Relaxed structures from a DFT study of atomic Cl adsorbed on Mo(110) precovered with 14.3 Si per nm²

They can include metastable forms and reference structures, such as a clean host or a free molecule. Learned potentials proposed many of the starting structures, and made any amorphous part.

A slab (ClMo64Si16), relaxed in rev-vdW-DF2 with the first 32 atoms held:
81
Lattice="10.9074 0 0 -3.6358 10.2836 0 0 0 25" pbc="T T F"
Mo 0 0 6
Mo 2.727 0 6
Mo 5.454 0 6
Mo 8.181 0 6
Mo -0.909 2.571 6
Mo 1.818 2.571 6
Mo 4.545 2.571 6
Mo 7.272 2.571 6
Mo -1.818 5.142 6
Mo 0.909 5.142 6
Mo 3.636 5.142 6
Mo 6.363 5.142 6
Mo -2.727 7.713 6
Mo 0 7.713 6
Mo 2.727 7.713 6
Mo 5.454 7.713 6
Mo 0.909 1.285 8.226
Mo 3.636 1.285 8.226
Mo 6.363 1.285 8.226
Mo 9.089 1.285 8.226
Mo 0 3.856 8.226
Mo 2.727 3.856 8.226
Mo 5.454 3.856 8.226
Mo 8.181 3.856 8.226
Mo -0.909 6.427 8.226
Mo 1.818 6.427 8.226
Mo 4.545 6.427 8.226
Mo 7.272 6.427 8.226
Mo -1.818 8.998 8.226
Mo 0.909 8.998 8.226
Mo 3.636 8.998 8.226
Mo 6.363 8.998 8.226
Mo -0.002 0.014 10.432
Mo 7.266 2.568 10.435
Mo -1.793 5.138 10.434
Mo 6.358 5.133 10.413
Mo 0.002 7.694 10.447
Mo 5.447 7.715 10.41
Mo 8.182 7.697 10.433
Mo 2.722 0.002 10.466
Mo 5.441 0.002 10.464
Mo 8.174 0.011 10.474
Mo 1.815 2.573 10.488
Mo 4.528 2.577 10.493
Mo 9.996 2.562 10.464
Mo 0.922 5.13 10.464
Mo 3.639 5.144 10.458
Mo 2.732 7.729 10.45
Mo 6.372 1.264 12.62
Mo 8.135 3.875 12.564
Mo 7.3 6.424 12.611
Mo 1.839 6.456 12.645
Mo 4.625 6.457 12.633
Mo -1.822 8.986 12.639
Mo 0.881 8.993 12.627
Mo 6.357 8.997 12.556
Mo 0.917 1.268 12.671
Mo -0.037 3.842 12.747
Mo 2.727 3.849 12.705
Mo 5.453 3.858 12.723
Mo -0.93 6.425 12.712
Mo 3.614 8.978 12.735
Mo 3.65 1.28 12.825
Mo 9.109 1.28 12.765
Si 7.247 2.697 14.641
Si 1.198 5.093 14.579
Si 5.311 0.111 14.714
Si 3.953 5.075 14.653
Si 6.416 7.631 14.736
Si 7.149 10.066 14.704
Si 7.772 0.279 14.845
Si 2.158 2.416 14.844
Si 1.691 7.917 14.84
Si -0.239 2.19 14.935
Si 4.741 2.718 14.945
Si 9.227 4.131 14.852
Si -0.672 7.977 14.862
Si -1.305 10.277 14.879
Si 8.5 6.387 14.972
Si 4.067 7.493 15.001
Cl 0.989 5.134 16.673

A slab (ClMo64Si16), relaxed in rev-vdW-DF2 with the first 32 atoms held:
81
Lattice="10.9074 0 0 -3.6358 10.2836 0 0 0 25" pbc="T T F"
Mo 0 0 6
Mo 2.727 0 6
Mo 5.454 0 6
Mo 8.181 0 6
Mo -0.909 2.571 6
Mo 1.818 2.571 6
Mo 4.545 2.571 6
Mo 7.272 2.571 6
Mo -1.818 5.142 6
Mo 0.909 5.142 6
Mo 3.636 5.142 6
Mo 6.363 5.142 6
Mo -2.727 7.713 6
Mo 0 7.713 6
Mo 2.727 7.713 6
Mo 5.454 7.713 6
Mo 0.909 1.285 8.226
Mo 3.636 1.285 8.226
Mo 6.363 1.285 8.226
Mo 9.089 1.285 8.226
Mo 0 3.856 8.226
Mo 2.727 3.856 8.226
Mo 5.454 3.856 8.226
Mo 8.181 3.856 8.226
Mo -0.909 6.427 8.226
Mo 1.818 6.427 8.226
Mo 4.545 6.427 8.226
Mo 7.272 6.427 8.226
Mo -1.818 8.998 8.226
Mo 0.909 8.998 8.226
Mo 3.636 8.998 8.226
Mo 6.363 8.998 8.226
Mo 10.895 0.018 10.438
Mo 7.279 2.566 10.438
Mo -1.792 5.146 10.43
Mo 3.642 5.143 10.448
Mo 6.36 5.136 10.412
Mo 5.44 7.721 10.419
Mo 8.178 7.702 10.437
Mo 2.726 0.001 10.465
Mo 8.164 0.007 10.469
Mo -0.907 2.571 10.46
Mo 1.825 2.566 10.474
Mo 4.545 2.571 10.478
Mo 0.918 5.134 10.466
Mo -0.001 7.695 10.451
Mo 2.724 7.721 10.451
Mo 1.812 10.279 10.467
Mo 6.328 1.299 12.61
Mo 2.718 3.862 12.648
Mo 8.149 3.888 12.563
Mo 4.616 6.448 12.627
Mo 7.298 6.439 12.617
Mo -1.819 9.008 12.645
Mo 0.892 8.975 12.632
Mo 6.361 8.993 12.581
Mo 0.92 1.27 12.667
Mo -0.013 3.817 12.733
Mo 5.443 3.879 12.714
Mo -0.917 6.409 12.686
Mo 1.844 6.432 12.682
Mo 3.628 1.3 12.822
Mo 9.105 1.267 12.764
Mo 3.625 8.99 12.777
Si 7.12 2.885 14.637
Si 5.177 0.162 14.719
Si 7.707 0.423 14.711
Si 3.754 5.15 14.654
Si 7.341 9.97 14.704
Si 1.931 2.588 14.803
Si 1.215 5.05 14.786
Si 6.451 7.625 14.783
Si -0.626 7.995 14.815
Si 2.463 0.066 14.913
Si -0.44 2.037 14.899
Si 4.562 2.835 14.92
Si 9.3 4.17 14.855
Si 1.731 7.974 14.897
Si 8.553 6.417 14.954
Si 4.096 7.516 14.974
Cl 8.09 0.089 16.759
